Relaxed structures from a DFT study of F at the (11-21)[1-100] symmetric tilt grain boundary in hcp Ru

They can include metastable forms and reference structures, such as a clean host or a free molecule. Learned potentials proposed many of the starting structures, and made any amorphous part.

A periodic cell (FRu159), relaxed in r2SCAN with the first 28 atoms held:
160
Lattice="9.3673 0 0 -4.6836 8.9433 0 0 0 25.8807" pbc="T T T"
Ru 2.342 2.517 0
Ru 7.025 2.517 0
Ru 0 6.989 0
Ru 4.684 6.989 0
Ru 1.033 0.376 0.723
Ru 5.717 0.376 0.723
Ru -1.309 4.848 0.723
Ru 3.375 4.848 0.723
Ru 0.158 2.822 1.337
Ru 4.842 2.822 1.337
Ru -2.184 7.294 1.337
Ru 2.5 7.294 1.337
Ru 3.35 0.806 1.944
Ru 8.034 0.806 1.944
Ru 1.008 5.278 1.944
Ru 5.692 5.278 1.944
Ru 1.333 0.806 23.937
Ru 6.017 0.806 23.937
Ru -1.008 5.278 23.937
Ru 3.675 5.278 23.937
Ru -0.158 2.822 24.543
Ru 4.526 2.822 24.543
Ru -2.5 7.294 24.543
Ru 2.184 7.294 24.543
Ru 3.65 0.376 25.157
Ru 8.334 0.376 25.157
Ru 1.309 4.848 25.157
Ru 5.992 4.848 25.157
Ru 2.498 3.232 2.606
Ru 7.184 3.229 2.604
Ru 0.157 7.703 2.607
Ru 4.839 7.705 2.606
Ru 0.971 1.207 3.247
Ru 5.654 1.208 3.248
Ru -1.368 5.678 3.246
Ru 3.313 5.678 3.246
Ru 0.19 3.666 3.884
Ru 4.871 3.66 3.883
Ru -2.152 8.133 3.886
Ru 2.531 8.135 3.885
Ru 3.311 1.636 4.536
Ru 0.968 6.105 4.541
Ru 5.65 6.107 4.534
Ru 7.991 1.637 4.556
Ru 2.527 4.08 5.187
Ru 7.211 4.082 5.188
Ru 0.185 8.543 5.188
Ru 4.874 8.548 5.191
Ru 0.977 2.047 5.824
Ru 5.656 2.045 5.832
Ru -1.371 6.516 5.833
Ru 3.317 6.516 5.832
Ru 2.528 0.012 6.472
Ru 7.205 0.007 6.462
Ru 0.186 4.476 6.479
Ru 4.872 4.494 6.467
Ru 7.999 2.432 7.075
Ru 3.315 2.467 7.122
Ru 0.976 6.929 7.113
Ru 5.66 6.93 7.101
Ru 4.865 0.417 7.745
Ru -2.189 4.889 7.695
Ru 0.191 0.436 7.756
Ru 2.534 4.91 7.755
Ru 5.616 2.85 8.385
Ru 1.005 2.857 8.389
Ru -1.377 7.319 8.421
Ru 3.32 7.359 8.401
Ru 2.549 0.839 9.051
Ru 7.226 0.852 9.063
Ru 0.271 5.34 9.052
Ru 4.896 5.323 9.058
F -1.368 4.051 9.49
Ru 3.329 3.308 9.694
Ru -3.696 7.79 9.706
Ru 1 7.794 9.687
Ru 0.141 1.295 10.322
Ru 4.85 1.273 10.342
Ru 2.502 5.766 10.336
Ru -2.24 5.777 10.426
Ru 1.042 3.71 11.034
Ru 5.635 3.687 11.018
Ru -1.348 8.183 10.993
Ru 3.349 8.204 10.996
Ru 7.221 1.824 11.468
Ru 2.518 1.677 11.579
Ru 0.184 6.215 11.581
Ru 4.845 6.165 11.593
Ru 3.366 4.135 12.209
Ru -3.644 8.624 12.216
Ru 1.168 8.709 12.281
Ru -1.153 4.178 12.355
Ru -0.056 1.939 12.97
Ru 4.571 1.973 13.012
Ru -2.395 6.45 12.975
Ru 2.29 6.428 12.977
Ru 6.01 4.069 13.643
Ru 1.299 4.056 13.672
Ru -1.005 8.528 13.651
Ru 3.649 8.527 13.664
Ru 6.855 1.59 14.211
Ru 2.198 1.608 14.251
Ru -0.163 6.075 14.271
Ru 4.531 6.084 14.262
Ru -1.031 3.63 14.89
Ru 3.683 3.64 14.91
Ru -3.342 8.114 14.889
Ru 1.32 8.112 14.887
Ru -2.512 5.688 15.548
Ru 2.175 5.685 15.546
Ru -0.179 1.211 15.552
Ru 4.506 1.213 15.556
Ru 1.371 3.237 16.187
Ru 6.051 3.227 16.167
Ru -0.974 7.709 16.186
Ru 3.713 7.71 16.19
Ru 2.147 0.791 16.828
Ru 6.835 0.79 16.819
Ru -0.196 5.258 16.829
Ru 4.494 5.268 16.835
Ru -0.972 2.821 17.489
Ru 3.71 2.825 17.48
Ru -3.312 7.294 17.479
Ru 1.371 7.295 17.485
Ru -0.188 0.383 18.13
Ru 4.494 0.382 18.133
Ru -2.53 4.852 18.128
Ru 2.153 4.856 18.13
Ru 1.367 2.418 18.772
Ru 6.053 2.417 18.77
Ru -0.973 6.888 18.774
Ru 3.709 6.889 18.773
Ru -0.186 4.452 19.411
Ru 4.498 4.451 19.409
Ru -2.527 8.924 19.408
Ru 2.156 8.925 19.408
Ru -0.973 2.017 20.049
Ru 3.71 2.019 20.05
Ru -3.315 6.49 20.047
Ru 1.368 6.49 20.046
Ru 2.154 4.05 20.692
Ru 6.838 4.051 20.691
Ru -0.188 8.523 20.692
Ru 4.496 8.521 20.692
Ru 1.373 1.611 21.343
Ru 6.056 1.611 21.341
Ru -0.969 6.082 21.343
Ru 3.715 6.082 21.342
Ru -0.19 3.643 21.995
Ru 4.493 3.643 21.995
Ru -2.532 8.115 21.995
Ru 2.152 8.115 21.994
Ru 3.71 1.193 22.633
Ru 8.394 1.193 22.632
Ru 1.368 5.665 22.632
Ru 6.052 5.664 22.632
Ru 2.184 3.222 23.273
Ru 6.868 3.222 23.273
Ru -0.157 7.694 23.273
Ru 4.526 7.693 23.273

A periodic cell (FRu160), relaxed in r2SCAN with the first 28 atoms held:
161
Lattice="9.3673 0 0 -4.6836 8.9433 0 0 0 25.8807" pbc="T T T"
Ru 2.342 2.517 0
Ru 7.025 2.517 0
Ru 0 6.989 0
Ru 4.684 6.989 0
Ru 1.033 0.376 0.723
Ru 5.717 0.376 0.723
Ru -1.309 4.848 0.723
Ru 3.375 4.848 0.723
Ru 0.158 2.822 1.337
Ru 4.842 2.822 1.337
Ru -2.184 7.294 1.337
Ru 2.5 7.294 1.337
Ru 3.35 0.806 1.944
Ru 8.034 0.806 1.944
Ru 1.008 5.278 1.944
Ru 5.692 5.278 1.944
Ru 1.333 0.806 23.937
Ru 6.017 0.806 23.937
Ru -1.008 5.278 23.937
Ru 3.675 5.278 23.937
Ru -0.158 2.822 24.543
Ru 4.526 2.822 24.543
Ru -2.5 7.294 24.543
Ru 2.184 7.294 24.543
Ru 3.65 0.376 25.157
Ru 8.334 0.376 25.157
Ru 1.309 4.848 25.157
Ru 5.992 4.848 25.157
Ru 2.495 3.227 2.597
Ru 7.18 3.225 2.6
Ru 0.155 7.698 2.603
Ru 4.838 7.699 2.601
Ru 0.973 1.198 3.243
Ru 5.657 1.198 3.241
Ru -1.37 5.67 3.242
Ru 3.312 5.67 3.24
Ru 0.187 3.65 3.876
Ru 4.87 3.648 3.877
Ru -2.156 8.122 3.878
Ru 2.529 8.122 3.877
Ru 3.309 1.616 4.514
Ru 7.99 1.619 4.528
Ru 0.967 6.091 4.527
Ru 5.651 6.09 4.524
Ru 2.526 4.057 5.169
Ru 7.208 4.055 5.173
Ru 0.183 8.532 5.173
Ru 4.868 8.536 5.174
Ru 0.97 2.028 5.816
Ru 5.653 2.021 5.82
Ru -1.375 6.499 5.812
Ru 3.311 6.503 5.811
Ru 4.866 4.468 6.438
Ru 2.526 0.001 6.46
Ru 0.18 4.469 6.453
Ru 2.524 8.942 6.459
Ru 3.303 2.433 7.093
Ru 7.996 2.428 7.09
Ru 0.967 6.906 7.089
Ru 5.652 6.909 7.082
Ru 0.177 0.404 7.735
Ru 4.866 0.394 7.744
Ru -2.159 4.858 7.729
Ru 2.517 4.89 7.707
Ru 0.965 2.834 8.398
Ru 5.647 2.831 8.382
Ru -1.383 7.304 8.378
Ru 3.307 7.303 8.392
Ru 2.539 0.802 9.048
Ru 0.163 5.288 9.009
Ru 4.89 5.294 9.012
Ru 7.209 0.8 9.053
Ru 3.39 3.295 9.502
Ru -3.696 7.742 9.625
Ru -1.375 3.24 9.674
Ru 0.969 7.71 9.682
Ru 0.158 1.206 10.345
Ru 4.827 1.196 10.32
Ru -2.207 5.674 10.303
Ru 2.495 5.685 10.337
Ru 0.795 3.722 10.919
Ru -1.324 8.002 10.944
Ru 5.645 3.611 10.989
Ru 3.322 8.095 10.984
F 2.648 3.064 11.396
Ru 4.889 6.133 11.485
Ru 7.199 1.632 11.605
Ru 0.16 6.094 11.623
Ru 2.501 1.129 11.818
Ru 1.054 8.577 12.224
Ru -1.312 4.072 12.258
Ru -3.788 8.384 12.262
Ru 3.697 4.361 12.583
Ru 0.027 1.926 12.94
Ru 4.687 1.943 12.981
Ru -2.36 6.39 12.968
Ru 2.233 6.47 13.033
Ru 1.309 4.098 13.642
Ru 5.997 4.062 13.698
Ru -1.014 8.556 13.691
Ru 3.604 8.581 13.706
Ru 2.214 1.673 14.344
Ru 6.856 1.657 14.32
Ru -0.144 6.118 14.291
Ru 4.536 6.098 14.278
Ru -0.962 3.651 14.924
Ru -3.334 8.146 14.9
Ru 1.318 8.137 14.922
Ru 3.687 3.683 14.987
Ru -0.147 1.234 15.578
Ru 4.534 1.245 15.595
Ru -2.506 5.707 15.566
Ru 2.172 5.723 15.578
Ru 1.364 3.282 16.223
Ru 6.062 3.266 16.233
Ru -0.981 7.744 16.207
Ru 3.719 7.741 16.211
Ru 2.157 0.821 16.857
Ru 6.845 0.823 16.859
Ru -0.191 5.295 16.852
Ru 4.502 5.299 16.865
Ru 3.723 2.847 17.532
Ru -0.963 2.853 17.503
Ru -3.308 7.322 17.498
Ru 1.377 7.32 17.505
Ru -0.181 0.409 18.148
Ru 4.502 0.403 18.153
Ru -2.523 4.881 18.152
Ru 2.16 4.879 18.16
Ru 1.375 2.438 18.795
Ru 6.058 2.44 18.799
Ru -0.967 6.911 18.797
Ru 3.715 6.913 18.795
Ru 6.845 0 19.432
Ru -0.178 4.471 19.429
Ru 4.504 4.474 19.434
Ru -2.522 8.942 19.432
Ru -0.968 2.036 20.065
Ru 3.715 2.033 20.07
Ru -3.311 6.509 20.062
Ru 1.372 6.507 20.065
Ru 2.159 4.065 20.709
Ru 6.843 4.065 20.709
Ru -0.183 8.537 20.708
Ru 4.5 8.537 20.707
Ru 1.375 1.623 21.357
Ru 6.061 1.623 21.357
Ru -0.966 6.095 21.353
Ru 3.718 6.097 21.356
Ru -0.188 3.653 22.005
Ru 4.497 3.654 22.009
Ru -2.529 8.125 22.004
Ru 2.154 8.126 22.006
Ru 3.712 1.201 22.641
Ru 8.396 1.201 22.642
Ru 1.369 5.673 22.641
Ru 6.054 5.673 22.641
Ru 2.186 3.227 23.281
Ru 6.87 3.227 23.282
Ru -0.156 7.698 23.281
Ru 4.528 7.698 23.281

A slab (FRu160, net moment 4.5 μB), relaxed in r2SCAN with the first 28 atoms held:
161
Lattice="9.3673 0 0 -4.6836 8.9433 0 0 0 37.85" pbc="T T F"
Ru 1.324 0.808 16.659
Ru 6.008 0.808 16.659
Ru -1.018 5.279 16.659
Ru 3.666 5.279 16.659
Ru -0.171 2.824 17.26
Ru 4.512 2.824 17.26
Ru -2.513 7.295 17.26
Ru 2.17 7.295 17.26
Ru 3.639 0.375 17.881
Ru 8.323 0.375 17.881
Ru 1.298 4.847 17.881
Ru 5.981 4.847 17.881
Ru 2.342 2.521 18.608
Ru 7.025 2.521 18.608
Ru 0 6.993 18.608
Ru 4.683 6.993 18.608
Ru 1.017 0.392 19.326
Ru 5.701 0.392 19.326
Ru -1.324 4.863 19.326
Ru 3.359 4.863 19.326
Ru 0.151 2.844 19.934
Ru 4.834 2.844 19.934
Ru -2.191 7.316 19.934
Ru 2.492 7.316 19.934
Ru 3.34 0.829 20.549
Ru 8.024 0.829 20.549
Ru 0.998 5.301 20.549
Ru 5.682 5.301 20.549
Ru 1.374 4.048 6.497
Ru 6.056 4.046 6.497
Ru -0.969 8.519 6.497
Ru 3.716 8.52 6.497
Ru 2.156 1.637 7.053
Ru 6.84 1.636 7.053
Ru -0.186 6.108 7.053
Ru 4.497 6.109 7.053
Ru -0.954 3.683 7.612
Ru 3.73 3.683 7.612
Ru -3.296 8.154 7.612
Ru 1.388 8.154 7.612
Ru -0.179 1.22 8.223
Ru 4.504 1.22 8.223
Ru -2.521 5.691 8.223
Ru 2.163 5.692 8.223
Ru 1.352 3.259 8.921
Ru 6.036 3.259 8.921
Ru -0.989 7.731 8.921
Ru 3.694 7.731 8.921
Ru 2.14 0.817 9.546
Ru 6.824 0.817 9.546
Ru -0.201 5.289 9.546
Ru 4.482 5.289 9.546
Ru -0.976 2.84 10.2
Ru 3.708 2.84 10.2
Ru -3.318 7.312 10.2
Ru 1.366 7.312 10.2
Ru -0.197 0.406 10.84
Ru 4.486 0.406 10.84
Ru -2.539 4.878 10.84
Ru 2.144 4.878 10.84
Ru 1.364 2.434 11.5
Ru 6.047 2.434 11.5
Ru -0.978 6.905 11.5
Ru 3.705 6.905 11.5
Ru -0.194 4.467 12.13
Ru 4.49 4.467 12.13
Ru -2.536 8.939 12.13
Ru 2.148 8.939 12.13
Ru -0.981 2.031 12.766
Ru 3.703 2.031 12.766
Ru -3.322 6.503 12.766
Ru 1.361 6.503 12.766
Ru 2.146 4.063 13.412
Ru 6.83 4.063 13.412
Ru -0.196 8.534 13.412
Ru 4.488 8.534 13.412
Ru 1.364 1.619 14.065
Ru 6.048 1.619 14.065
Ru -0.978 6.091 14.065
Ru 3.706 6.091 14.065
Ru -0.199 3.651 14.716
Ru 4.484 3.65 14.715
Ru -2.541 8.122 14.716
Ru 2.142 8.122 14.716
Ru 3.701 1.198 15.355
Ru 8.385 1.198 15.355
Ru 1.359 5.67 15.354
Ru 6.043 5.67 15.354
Ru 2.177 3.226 15.995
Ru 6.861 3.227 15.995
Ru -0.164 7.698 15.995
Ru 4.519 7.698 15.995
Ru 2.49 3.248 21.212
Ru 7.174 3.247 21.211
Ru 0.148 7.719 21.213
Ru 4.832 7.72 21.213
Ru 5.646 1.222 21.849
Ru -1.381 5.693 21.85
Ru 3.304 5.693 21.849
Ru 0.962 1.222 21.85
Ru 0.177 3.672 22.487
Ru 4.862 3.672 22.486
Ru -2.164 8.144 22.487
Ru 2.519 8.144 22.487
Ru 3.299 1.64 23.141
Ru 7.981 1.64 23.143
Ru 0.957 6.112 23.141
Ru 5.64 6.113 23.143
Ru 2.517 4.081 23.789
Ru 7.201 4.081 23.792
Ru 0.176 8.553 23.79
Ru 4.859 8.554 23.791
Ru 0.957 2.052 24.437
Ru 5.641 2.053 24.436
Ru -1.383 6.525 24.435
Ru 3.3 6.525 24.435
Ru 2.515 0.021 25.075
Ru 7.198 0.019 25.077
Ru 0.173 4.491 25.075
Ru 4.855 4.491 25.074
Ru 3.3 2.456 25.716
Ru 7.985 2.454 25.718
Ru 0.958 6.927 25.716
Ru 5.644 6.925 25.711
Ru -2.166 4.894 26.346
Ru 2.517 4.896 26.349
Ru 0.176 0.424 26.359
Ru 4.862 0.424 26.352
Ru 0.954 2.87 27.012
Ru 5.64 2.869 27.007
Ru -1.39 7.341 27.008
Ru 3.298 7.341 27.007
Ru 0.174 5.304 27.647
Ru 2.521 0.828 27.65
Ru 7.208 0.831 27.656
Ru 4.864 5.305 27.653
Ru -1.389 3.283 28.303
Ru 3.291 3.275 28.301
Ru -3.729 7.76 28.311
Ru 0.954 7.752 28.311
Ru 4.846 1.251 28.927
Ru -2.19 5.721 28.924
Ru 2.51 5.727 28.925
Ru 0.17 1.232 28.957
Ru 0.974 3.689 29.609
Ru 5.658 3.679 29.625
Ru -1.361 8.15 29.604
Ru 3.319 8.149 29.626
Ru 2.541 1.668 30.225
Ru 7.221 1.673 30.235
Ru 0.179 6.135 30.235
Ru 4.87 6.12 30.207
Ru -1.381 4.12 30.782
Ru 3.299 4.094 30.786
Ru -3.738 8.553 30.827
Ru 0.964 8.564 30.793
Ru 4.869 2.033 31.359
Ru 0.184 2.08 31.373
Ru -2.113 6.511 31.395
Ru 2.512 6.504 31.353
F -2.952 7.822 32.714

A slab (FRu160, net moment 4.2 μB), relaxed in r2SCAN with the first 28 atoms held:
161
Lattice="9.3673 0 0 -4.6836 8.9433 0 0 0 37.85" pbc="T T F"
Ru 1.324 0.808 16.659
Ru 6.008 0.808 16.659
Ru -1.018 5.279 16.659
Ru 3.666 5.279 16.659
Ru -0.171 2.824 17.26
Ru 4.512 2.824 17.26
Ru -2.513 7.295 17.26
Ru 2.17 7.295 17.26
Ru 3.639 0.375 17.881
Ru 8.323 0.375 17.881
Ru 1.298 4.847 17.881
Ru 5.981 4.847 17.881
Ru 2.342 2.521 18.608
Ru 7.025 2.521 18.608
Ru 0 6.993 18.608
Ru 4.683 6.993 18.608
Ru 1.017 0.392 19.326
Ru 5.701 0.392 19.326
Ru -1.324 4.863 19.326
Ru 3.359 4.863 19.326
Ru 0.151 2.844 19.934
Ru 4.834 2.844 19.934
Ru -2.191 7.316 19.934
Ru 2.492 7.316 19.934
Ru 3.34 0.829 20.549
Ru 8.024 0.829 20.549
Ru 0.998 5.301 20.549
Ru 5.682 5.301 20.549
Ru 1.373 4.048 6.497
Ru 6.057 4.048 6.497
Ru -0.969 8.519 6.497
Ru 3.715 8.519 6.497
Ru 2.156 1.637 7.053
Ru 6.84 1.637 7.053
Ru -0.186 6.109 7.053
Ru 4.498 6.109 7.053
Ru -0.954 3.683 7.612
Ru 3.73 3.683 7.612
Ru -3.295 8.155 7.612
Ru 1.388 8.155 7.612
Ru -0.179 1.22 8.223
Ru 4.504 1.22 8.223
Ru -2.521 5.692 8.223
Ru 2.163 5.692 8.223
Ru 1.352 3.259 8.921
Ru 6.036 3.259 8.921
Ru -0.989 7.731 8.921
Ru 3.694 7.731 8.921
Ru 2.141 0.818 9.546
Ru 6.824 0.818 9.546
Ru -0.201 5.289 9.546
Ru 4.482 5.289 9.546
Ru -0.976 2.84 10.2
Ru 3.708 2.841 10.2
Ru -3.318 7.312 10.2
Ru 1.366 7.312 10.2
Ru -0.197 0.407 10.84
Ru 4.486 0.407 10.84
Ru -2.539 4.878 10.84
Ru 2.144 4.878 10.84
Ru 1.364 2.434 11.5
Ru 6.047 2.434 11.5
Ru -0.978 6.906 11.5
Ru 3.705 6.906 11.5
Ru -0.194 4.467 12.13
Ru 4.49 4.467 12.13
Ru -2.536 8.939 12.13
Ru 2.148 8.939 12.13
Ru -0.981 2.031 12.766
Ru 3.703 2.031 12.766
Ru -3.322 6.503 12.766
Ru 1.361 6.503 12.766
Ru 2.146 4.063 13.412
Ru 6.83 4.063 13.412
Ru -0.196 8.535 13.412
Ru 4.488 8.534 13.412
Ru 1.364 1.62 14.065
Ru 6.048 1.62 14.065
Ru -0.978 6.091 14.065
Ru 3.706 6.091 14.065
Ru -0.199 3.651 14.715
Ru 4.484 3.651 14.716
Ru -2.541 8.122 14.715
Ru 2.142 8.122 14.716
Ru 3.701 1.198 15.355
Ru 8.385 1.198 15.354
Ru 1.359 5.67 15.355
Ru 6.043 5.67 15.355
Ru 2.178 3.226 15.995
Ru 6.861 3.226 15.995
Ru -0.164 7.698 15.995
Ru 4.519 7.698 15.995
Ru 2.49 3.248 21.212
Ru 7.174 3.248 21.212
Ru 0.149 7.719 21.213
Ru 4.832 7.719 21.212
Ru 0.962 1.221 21.849
Ru -1.38 5.693 21.849
Ru 3.303 5.693 21.85
Ru 5.645 1.222 21.85
Ru 0.178 3.673 22.487
Ru 4.861 3.672 22.487
Ru -2.165 8.144 22.486
Ru 2.52 8.145 22.487
Ru 3.298 1.641 23.141
Ru 7.982 1.64 23.142
Ru 0.955 6.113 23.146
Ru 5.64 6.112 23.141
Ru 2.517 4.082 23.789
Ru 7.202 4.082 23.789
Ru 0.173 8.555 23.788
Ru 4.859 8.554 23.79
Ru 0.957 2.054 24.436
Ru 5.641 2.054 24.437
Ru -1.384 6.526 24.435
Ru 3.3 6.525 24.437
Ru 2.515 0.019 25.076
Ru 7.198 0.02 25.074
Ru 0.171 4.489 25.076
Ru 4.857 4.493 25.077
Ru 3.3 2.457 25.715
Ru 7.982 2.455 25.717
Ru 0.959 6.926 25.705
Ru 5.641 6.93 25.717
Ru -2.165 4.896 26.349
Ru 0.177 0.423 26.354
Ru 4.86 0.422 26.357
Ru 2.519 4.898 26.351
Ru 0.957 2.87 27.008
Ru 5.638 2.872 27.011
Ru -1.386 7.342 27.008
Ru 3.293 7.344 27.011
Ru 2.524 0.83 27.648
Ru 7.199 0.829 27.652
Ru 0.181 5.308 27.651
Ru 4.865 5.301 27.654
Ru -1.392 3.28 28.304
Ru 3.295 3.278 28.295
Ru -3.735 7.758 28.31
Ru 0.956 7.756 28.313
Ru 4.857 1.244 28.941
Ru 0.155 1.254 28.932
Ru -2.181 5.733 28.921
Ru 2.506 5.722 28.933
Ru 0.977 3.693 29.624
Ru 5.656 3.682 29.627
Ru 3.295 8.15 29.632
Ru -1.374 8.152 29.616
Ru 2.531 1.666 30.221
Ru 7.235 1.694 30.206
Ru 0.203 6.15 30.227
Ru 4.888 6.151 30.232
Ru -1.369 4.108 30.786
Ru 3.325 4.059 30.783
Ru -3.728 8.577 30.801
Ru 0.933 8.556 30.841
Ru -2.158 6.507 31.346
Ru 0.194 2.05 31.357
Ru 4.822 2.051 31.381
Ru 2.537 6.485 31.366
F 5.438 0.634 32.72

A slab (FRu159, net moment 4 μB), relaxed in r2SCAN with the first 28 atoms held:
160
Lattice="9.3673 0 0 -4.6836 8.9433 0 0 0 37.85" pbc="T T F"
Ru 1.324 0.808 16.659
Ru 6.008 0.808 16.659
Ru -1.018 5.279 16.659
Ru 3.666 5.279 16.659
Ru -0.171 2.824 17.26
Ru 4.512 2.824 17.26
Ru -2.513 7.295 17.26
Ru 2.17 7.295 17.26
Ru 3.639 0.375 17.881
Ru 8.323 0.375 17.881
Ru 1.298 4.847 17.881
Ru 5.981 4.847 17.881
Ru 2.342 2.521 18.608
Ru 7.025 2.521 18.608
Ru 0 6.993 18.608
Ru 4.683 6.993 18.608
Ru 1.017 0.392 19.326
Ru 5.701 0.392 19.326
Ru -1.324 4.863 19.326
Ru 3.359 4.863 19.326
Ru 0.151 2.844 19.934
Ru 4.834 2.844 19.934
Ru -2.191 7.316 19.934
Ru 2.492 7.316 19.934
Ru 3.34 0.829 20.549
Ru 8.024 0.829 20.549
Ru 0.998 5.301 20.549
Ru 5.682 5.301 20.549
F 2.931 0.942 5.16
Ru 6.051 4.059 6.484
Ru -0.935 8.522 6.462
Ru 3.71 8.512 6.487
Ru 2.123 1.615 7.037
Ru 6.833 1.61 7.043
Ru -0.177 6.115 7.119
Ru 4.481 6.1 7.082
Ru 1.359 8.141 7.606
Ru -1.001 3.678 7.677
Ru 3.75 3.69 7.678
Ru -3.306 8.124 7.652
Ru -0.184 1.229 8.225
Ru -2.532 5.701 8.234
Ru 2.142 5.701 8.223
Ru 4.51 1.207 8.253
Ru 1.345 3.245 8.874
Ru 6.027 3.264 8.89
Ru -0.99 7.706 8.916
Ru 3.689 7.741 8.924
Ru 2.144 0.83 9.534
Ru 6.816 0.817 9.537
Ru -0.193 5.281 9.567
Ru 4.489 5.292 9.567
Ru -0.976 2.84 10.196
Ru 3.709 2.841 10.196
Ru -3.313 7.321 10.201
Ru 1.364 7.307 10.195
Ru -0.196 0.406 10.847
Ru 4.485 0.394 10.84
Ru -2.542 4.882 10.844
Ru 2.146 4.881 10.829
Ru 1.365 2.441 11.467
Ru 6.047 2.437 11.502
Ru -0.983 6.902 11.51
Ru 3.705 6.905 11.502
Ru 2.149 -0.001 12.138
Ru -0.194 4.464 12.134
Ru 4.489 4.463 12.135
Ru 2.148 8.938 12.128
Ru -0.982 2.028 12.767
Ru 3.706 2.03 12.768
Ru -3.325 6.504 12.772
Ru 1.363 6.501 12.766
Ru 2.143 4.059 13.406
Ru 6.832 4.063 13.412
Ru -0.193 8.532 13.412
Ru 4.489 8.537 13.411
Ru 1.363 1.623 14.061
Ru 6.047 1.619 14.061
Ru -0.976 6.092 14.063
Ru 3.705 6.092 14.067
Ru -0.2 3.648 14.712
Ru 4.485 3.651 14.717
Ru -2.542 8.125 14.714
Ru 2.143 8.123 14.717
Ru 3.702 1.2 15.351
Ru 8.385 1.198 15.353
Ru 1.359 5.669 15.354
Ru 6.043 5.669 15.356
Ru 2.177 3.226 15.993
Ru 6.861 3.226 15.996
Ru -0.165 7.698 15.996
Ru 4.518 7.698 15.997
Ru 2.49 3.248 21.213
Ru 7.174 3.247 21.212
Ru 0.148 7.719 21.213
Ru 4.832 7.72 21.213
Ru -1.38 5.693 21.85
Ru 0.962 1.222 21.851
Ru 5.645 1.222 21.85
Ru 3.304 5.693 21.85
Ru 0.177 3.672 22.487
Ru 4.861 3.672 22.487
Ru -2.165 8.143 22.487
Ru 2.519 8.143 22.487
Ru 3.298 1.64 23.141
Ru 7.982 1.64 23.142
Ru 0.956 6.112 23.142
Ru 5.64 6.111 23.141
Ru 2.517 4.081 23.789
Ru 7.201 4.081 23.789
Ru 0.176 8.552 23.789
Ru 4.859 8.552 23.789
Ru 0.957 2.053 24.435
Ru 5.641 2.053 24.436
Ru -1.385 6.525 24.435
Ru 3.299 6.524 24.435
Ru 2.515 0.02 25.076
Ru 7.198 0.02 25.076
Ru 0.173 4.492 25.077
Ru 4.857 4.492 25.076
Ru 3.3 2.456 25.717
Ru 7.984 2.456 25.717
Ru 0.958 6.927 25.717
Ru 5.642 6.927 25.717
Ru 0.176 0.423 26.352
Ru 4.86 0.423 26.352
Ru -2.165 4.895 26.352
Ru 2.518 4.894 26.352
Ru 0.955 2.869 27.01
Ru 5.639 2.869 27.01
Ru -1.387 7.341 27.01
Ru 3.297 7.341 27.009
Ru 2.52 0.831 27.65
Ru 7.203 0.831 27.65
Ru 0.178 5.303 27.65
Ru 4.861 5.303 27.65
Ru -1.389 3.28 28.305
Ru 3.295 3.28 28.305
Ru -3.731 7.751 28.305
Ru 0.953 7.751 28.305
Ru 0.164 1.25 28.927
Ru 4.847 1.25 28.927
Ru -2.178 5.721 28.927
Ru 2.505 5.721 28.927
Ru 0.974 3.682 29.625
Ru 5.658 3.682 29.625
Ru -1.368 8.153 29.625
Ru 3.316 8.153 29.625
Ru 2.541 1.672 30.237
Ru 7.225 1.672 30.237
Ru 0.2 6.144 30.237
Ru 4.883 6.144 30.237
Ru -1.375 4.099 30.796
Ru 3.308 4.098 30.796
Ru -3.717 8.57 30.796
Ru 0.967 8.57 30.796
Ru 0.185 2.038 31.352
Ru 4.869 2.038 31.352
Ru -2.157 6.51 31.352
Ru 2.527 6.51 31.352
